Relaxed surfaces of La2SiN2OCl2 (I-4)

Miller indices refer to the conventional cell with roughly a = 11.2 Å, c = 9.7 Å. A slab's termination, or an adsorbate's site, needn't be the most stable one. Unless it was free, the lattice is the bulk crystal's, which may come from another functional.

A (101) slab (16 Cl, 16 La, 16 N, 8 O and 8 Si atoms), relaxed in r2SCAN with the first 26 atoms held:
64
Lattice="9.2629 0 0 -2.3715 8.9542 0 0 0 30.0608" pbc="T T F"
N 5.542 4.79 12.108
Si 5.21 0.498 12.188
N 5.513 2.102 12.728
Si 6.485 3.51 12.742
La 4.75 7.016 12.705
Cl -1.008 6.705 13.149
Cl 2.483 5.218 13.258
N 2.84 8.478 13.594
Cl 8.572 0.532 13.672
La 0.237 3.404 13.844
O 7.014 3.598 14.336
Cl 2.61 1.64 14.521
La 5.944 1.277 15.027
La 1.304 7.251 15.034
N 0.263 5 15.685
Cl 4.814 6.904 15.735
La 7.219 5.146 16.249
Cl -1.235 8.079 16.451
O 4.5 0.088 16.638
Cl 8.258 1.973 16.842
Cl 4.854 3.393 16.865
Si 0.801 5.141 17.304
N 1.82 6.513 17.388
La 2.53 1.609 17.542
O 1.75 3.915 17.958
Si 2.178 8.074 18.014
La 8.422 1.745 8.05
Cl 2.152 1.142 8.26
N 4.807 8.841 8.513
Cl 5.629 2.831 8.868
La 2.565 8.607 9.135
O -0.441 3.613 9.395
Cl 3.61 5.727 9.627
Cl 0.149 6.921 9.67
Si 5.341 8.777 10.137
N 8.735 1.176 10.299
La 7.047 5.222 10.299
O 6.284 7.539 10.735
Si -0.19 2.789 10.822
N 3.918 8.717 11.084
O 3.834 0.67 11.225
La 3.632 3.27 11.348
La 1.418 0.199 11.379
N 1.323 2.634 11.602
N 7.965 3.542 11.878
N -0.614 5.067 18.264
O 6.13 5.918 18.601
La 3.732 5.48 18.726
La 5.991 8.579 18.752
N 3.597 7.911 18.965
N 1.053 8.844 19.041
N 1.003 1.161 19.341
Si 7.61 5.804 19.395
N -1.403 7.451 19.839
La 0.258 3.425 19.963
Si -0.409 8.839 19.951
Cl 3.626 2.992 20.328
Cl 7.12 1.745 20.44
N 7.839 4.975 20.868
La 2.571 8.849 20.901
Cl 1.812 5.903 21.276
O 0.161 8.769 21.512
Cl 5.236 7.565 22.048
La -1.156 6.748 22.091

A (110) slab (32 Cl, 32 La, 32 N, 16 O and 16 Si atoms), relaxed in r2SCAN:
128
Lattice="9.3737 0 0 0 15.9794 0 0 0 31.6194" pbc="T T F"
Cl 7.358 3.476 7.687
Cl 2.311 3.679 7.881
N 7.932 7.044 8.79
O 1.544 7.12 8.925
N 3.039 15.02 8.903
O 6.037 15.004 8.941
Cl 4.813 11.043 9.042
Cl 9.188 14.859 9.147
La 2.281 1.162 9.226
Cl 4.7 6.951 9.176
La 7.056 8.981 9.223
La 6.947 1.241 9.319
La 2.41 9.217 9.389
Si 0.035 7.259 9.595
Si 4.551 15.23 9.637
N 4.612 0.941 9.997
N 0.037 8.951 9.969
La 7.217 5.148 10.084
La 2.366 5.231 10.382
La 2.236 13.445 10.442
La 6.888 13.301 10.494
Cl 9.359 2.644 10.644
N 6.164 3.004 10.835
N 0.072 6.051 10.802
N 1.593 11.017 10.775
O 7.992 11.051 10.787
O 3.222 2.998 10.91
N 4.595 14.071 10.902
Si 4.68 2.208 11.136
Si 0.071 10.25 11.073
Cl 3.008 8.132 11.923
Cl 6.472 8.137 11.881
Cl 7.514 15.947 11.925
Cl 1.742 15.969 11.93
Si 0.096 5.714 12.479
Si 4.686 13.7 12.559
N 1.579 4.906 12.747
O 8.007 4.929 12.744
N 6.144 12.822 12.741
N 4.651 1.851 12.813
N 0.033 9.863 12.758
O 3.225 12.916 12.833
La 6.962 2.754 13.068
Cl 4.807 5.359 13.113
Cl 0.047 13.229 13.102
La 2.289 2.669 13.192
La 2.263 10.746 13.172
La 7.116 10.684 13.258
N 0.037 7.02 13.595
N 4.666 14.983 13.687
Si 9.358 8.679 14.02
Si 4.608 0.686 14.063
La 2.375 6.585 14.446
La 7.129 6.688 14.49
La 6.996 14.577 14.489
Cl 9.255 1.599 14.636
La 2.367 14.68 14.568
Cl 4.628 9.675 14.682
O 1.438 8.923 14.832
N 3.154 0.9 14.937
O 6.073 0.916 14.856
N 7.907 8.904 14.899
Cl 2.679 3.988 15.784
Cl 6.697 4.001 15.774
Cl 2.01 11.979 15.845
Cl 7.366 11.991 15.835
N 3.221 7.076 16.72
N 7.84 15.079 16.682
O 6.125 7.057 16.788
O 1.386 15.063 16.764
Cl 9.315 6.305 16.938
Cl 4.568 14.381 16.984
La 7.054 1.3 17.051
La 2.31 1.402 17.13
La 2.442 9.291 17.13
La 7.062 9.395 17.173
Si 4.671 7.301 17.599
Si 9.295 15.294 17.556
N 9.353 0.997 17.932
N 4.724 8.959 18.025
La 6.95 5.233 18.447
La 2.429 5.295 18.361
La 6.976 13.31 18.427
Cl 4.734 2.751 18.517
Cl 0.12 10.621 18.506
La 2.275 13.226 18.552
O 7.912 3.063 18.786
N 9.338 14.129 18.807
N 1.457 3.157 18.878
N 4.72 6.117 18.862
O 3.321 11.05 18.875
N 6.266 11.074 18.872
Si 0 2.28 19.06
Si 4.783 10.266 19.14
Cl 2.828 0.032 19.695
Cl 6.428 0.011 19.689
Cl 1.785 7.843 19.738
Cl 7.695 7.847 19.696
Si 4.757 5.729 20.546
Si 9.367 13.771 20.483
N 9.282 1.909 20.717
O 7.909 12.982 20.709
O 3.306 4.929 20.832
N 6.28 4.962 20.845
N 4.759 9.929 20.818
N 1.477 12.975 20.785
Cl 4.672 13.335 20.976
La 2.201 2.678 21.126
La 6.922 2.534 21.178
La 7.053 10.748 21.238
La 2.53 10.832 21.536
N 9.299 15.039 21.622
N 4.724 7.029 21.65
Si 9.238 0.749 21.983
Si 4.722 8.72 22.024
La 7.097 6.762 22.23
La 2.26 14.739 22.301
La 2.369 6.999 22.396
Cl 0.013 9.028 22.443
La 6.968 14.818 22.393
Cl 4.501 1.121 22.472
Cl 0.127 4.936 22.578
O 1.35 0.975 22.679
N 7.726 0.959 22.716
O 6.231 8.859 22.695
N 3.245 8.935 22.83
Cl 6.998 12.3 23.739
Cl 2.671 12.503 23.932

A (101) slab (16 Cl, 16 La, 16 N, 8 O and 8 Si atoms), relaxed in r2SCAN with the first 24 atoms held:
64
Lattice="9.2629 0 0 -2.3715 8.9542 0 0 0 29.8841" pbc="T T F"
N 5.806 6.255 12.158
N 3.214 7.179 12.368
N 0.799 8.441 12.622
Si 0.467 4.148 12.701
La 2.378 1.712 13.218
N 0.77 5.752 13.242
Si 1.742 7.16 13.255
Cl 5.883 1.401 13.662
Cl -2.26 8.868 13.771
N 0.469 3.174 14.108
Cl 3.829 4.182 14.185
La 4.757 7.054 14.357
O 2.272 7.248 14.85
Cl 7.13 5.29 15.034
La 8.195 1.947 15.548
La 1.201 4.927 15.54
Cl 2.443 1.6 16.249
N 4.783 8.65 16.198
La 2.476 8.797 16.763
Cl 5.657 2.776 16.965
O -0.243 3.738 17.152
Cl 3.515 5.623 17.355
Cl 0.111 7.043 17.379
Si 5.321 8.791 17.817
Cl 4.049 7.694 6.575
La 3.594 5.358 8.428
Cl 6.724 5.629 8.507
La 5.819 8.436 8.603
N 2.423 3.522 8.985
Cl 0.986 6.534 9.362
La 0.182 3.507 9.557
Cl 6.891 1.805 9.855
O 4.27 7.395 9.949
Cl 1.13 0.293 10.149
Si 2.961 3.5 10.62
N 4.014 4.851 10.716
La 2.28 8.914 10.89
O 3.889 2.252 11.225
Si 4.331 6.415 11.348
N 1.526 3.446 11.542
O -0.95 4.321 11.758
La 5.9 3.878 12.107
La -1.116 6.853 12.132
N 8.742 1.191 17.794
La 7.054 5.289 18.243
Si -0.234 2.718 18.524
O 6.243 7.582 18.499
N 3.871 8.817 18.702
O 3.731 0.635 19.038
La 1.348 0.156 19.278
La 3.562 3.234 19.277
N 1.198 2.578 19.453
N 7.831 3.389 19.524
Si 5.206 0.539 19.909
N 5.498 4.787 19.896
N 5.335 2.157 20.395
Si 6.407 3.453 20.57
Cl -0.721 6.431 20.597
La 4.564 7.026 20.585
N 2.993 8.378 21.178
La 0.005 3.507 21.471
Cl 8.936 0.422 21.588
Cl 2.647 4.845 21.559
O 7.138 3.652 22.003

A (112) slab (24 Cl, 24 La, 24 N, 12 O and 12 Si atoms), relaxed in r2SCAN with the first 48 atoms held:
96
Lattice="9.2629 0 0 0 15.9794 0 0 0 30.4581" pbc="T T F"
N 7.885 0.975 12.13
Si 7.582 15.279 12.371
La 2.609 2.64 12.537
O 4.5 8.933 12.485
Cl 7.186 6.617 12.645
La 2.53 10.698 12.605
Cl 1.137 7.99 12.753
O 0.123 3.036 12.889
N 2.635 4.896 13.46
Cl 1.681 0 13.68
Cl 4.982 1.372 13.938
La 0.328 5.281 13.897
La 0.23 13.339 13.933
Si 4.55 8.69 14.15
N 7.583 15.045 14.067
N 4.191 7.015 14.296
N 1.022 11.084 14.405
La 8.384 9.369 14.534
Cl 3.734 13.262 14.469
La 8.315 1.276 14.553
N 3.437 9.844 14.748
Si 3.173 5.752 14.84
N 6.029 8.924 14.978
Cl 7.226 3.995 15.238
Cl 7.226 11.985 15.238
Si 1.965 10.227 15.549
O 8.525 7.047 15.558
N 1.756 6.136 15.735
Cl 1.367 2.717 15.858
La 6.096 6.713 15.855
La 6.047 14.6 15.905
O 4.121 4.953 15.977
N 0.993 8.965 16.173
Si 0.69 7.289 16.414
O 6.871 0.943 16.528
La 4.901 2.708 16.648
La 4.98 10.63 16.58
Cl 0.294 14.607 16.687
Cl 3.508 0 16.796
O 2.494 11.026 16.932
N 5.006 12.885 17.502
Cl 4.052 7.99 17.723
La 2.699 13.271 17.94
La 2.601 5.349 17.975
Cl 7.353 9.362 17.98
N 0.692 7.055 18.109
Si 6.921 0.7 18.192
N 6.563 15.004 18.339
Cl 2.845 13.646 6.182
La 1.102 14.644 7.956
Cl 7.503 15.677 8.349
O 1.871 0.986 8.478
La 0.511 2.989 8.847
N 0.213 13.071 9.389
Si 2.228 0.692 10.082
Cl 1.869 5.208 10.075
La 7.344 13.038 10.128
N 8.067 2.89 10.186
N 1.897 15.002 10.269
La 6.1 1.439 10.476
Cl 4.534 12.123 10.616
N 3.754 0.906 10.816
N 1.171 1.824 10.833
Si 0.845 13.773 10.812
Cl 4.991 4.007 11.227
Si 8.894 2.195 11.507
O 6.184 14.982 11.487
N 8.703 14.177 11.725
La 3.767 14.703 11.846
Cl 8.211 10.873 11.875
La 3.942 6.577 12.018
O 1.756 12.956 11.951
N 3.374 3.082 18.444
Cl 6.239 4.996 18.489
La 1.035 9.226 18.526
La 1.466 1.425 18.566
N 5.739 1.783 18.77
Si 5.526 13.767 18.871
N 8.345 1.032 19.079
Cl 0.223 12.077 19.308
Si 4.292 2.233 19.604
N 4.055 14.212 19.661
O 1.538 15.096 19.717
La 8.388 14.643 19.901
Cl 0.629 3.92 19.964
N 3.265 1.018 20.233
O 6.376 13.155 20.175
La 7.238 2.838 20.273
Cl 3.329 10.977 20.365
Si 3.019 15.324 20.455
O 4.951 2.875 21
La 4.612 13.164 21.71
Cl 6.831 0.159 22.121
N 3.328 14.994 22.106
La 3.992 1.221 22.563
Cl 2.269 2.349 24.272

A (130) slab (24 Cl, 24 La, 24 N, 12 O and 12 Si atoms), relaxed in r2SCAN with the first 36 atoms held:
96
Lattice="9.3737 0 0 -4.6869 17.8655 0 0 0 26.3716" pbc="T T F"
Cl 4.6 7.675 11.381
Cl 2.881 10.719 11.393
Cl 6.493 10.719 11.393
Cl 4.6 13.763 11.405
N 6.201 3.025 11.781
O 3.277 3.059 11.829
Si -0.051 8.405 11.767
Cl 0.086 3.585 11.922
N -1.514 7.534 11.941
O 1.41 7.582 11.907
La 7.051 5.318 12.552
La 2.383 5.425 12.613
N -0.004 12.42 12.615
Si 4.738 3.199 12.652
La 6.991 1.22 13.115
N 0.004 9.497 13.094
La -2.365 13.134 13.138
La 2.322 1.159 13.221
La 2.304 13.072 13.245
Cl -2.343 16.079 13.18
Cl 2.343 16.079 13.18
N 4.691 4.795 13.265
N 4.683 1.872 13.744
La -2.304 8.868 13.746
Si 0.051 11.094 13.708
La 2.365 8.975 13.807
N 3.173 6.758 14.418
Cl 4.773 10.707 14.437
O 6.097 6.711 14.452
O -1.41 11.234 14.531
Si 4.636 5.888 14.592
N 1.514 11.267 14.578
Cl -0.086 0.529 14.954
Cl 1.806 3.573 14.966
Cl 7.568 3.573 14.966
Cl -0.086 6.617 14.979
Cl 2.905 0.191 8.054
Cl 6.35 0.171 8.056
N 1.52 10.184 8.326
O -1.481 10.213 8.41
N 3.118 14.531 8.425
O -3.341 14.585 8.421
Cl 4.755 10.259 8.508
Si 4.576 15.24 8.581
La 2.385 12.335 9.016
Si 0.021 10.364 9.092
La -2.368 12.461 9.118
N -0.098 1.779 9.208
Cl 7.028 5.45 9.336
Cl 2.299 5.434 9.439
La 2.301 8.472 9.516
N 4.627 16.624 9.507
La 7.165 2.418 9.588
La 2.037 2.358 9.671
La 7.054 8.377 9.717
N -0.012 11.982 9.676
La 2.215 16.093 10.124
Si -0.027 0.365 10.178
N -0.031 9.002 10.178
La -2.326 16.214 10.232
N -1.526 13.91 10.809
O 1.394 13.879 10.872
O 7.878 0.422 11.004
Si -0.057 13.059 11.018
N 1.432 0.486 11.069
Cl 0.007 17.746 11.156
Cl 0.063 14.364 15.221
Si 4.622 1.25 15.335
N -3.2 13.764 15.373
O 3.197 13.851 15.425
N 3.135 0.419 15.506
O 6.084 0.434 15.467
La -2.23 16.039 16.117
N 4.655 5.291 16.18
Si 4.687 13.897 16.248
La 2.184 16.167 16.224
La 2.365 5.905 16.64
N 4.671 2.32 16.676
La -2.648 11.802 16.667
La 2.439 11.788 16.741
La 6.992 5.806 16.842
Cl 6.887 8.803 16.879
N 4.669 15.5 16.924
Cl 2.423 8.827 16.972
N 4.585 12.505 17.249
La 2.342 1.829 17.27
Si 4.706 3.934 17.268
La 7.052 1.957 17.375
Si 4.61 16.923 17.767
Cl 0.068 4.018 17.857
O -3.311 17.583 17.926
N 3.163 17.65 17.921
O 3.207 4.084 17.955
N 6.199 4.111 18.043
Cl -0.077 16.35 18.027
Cl -0.108 12.099 18.14
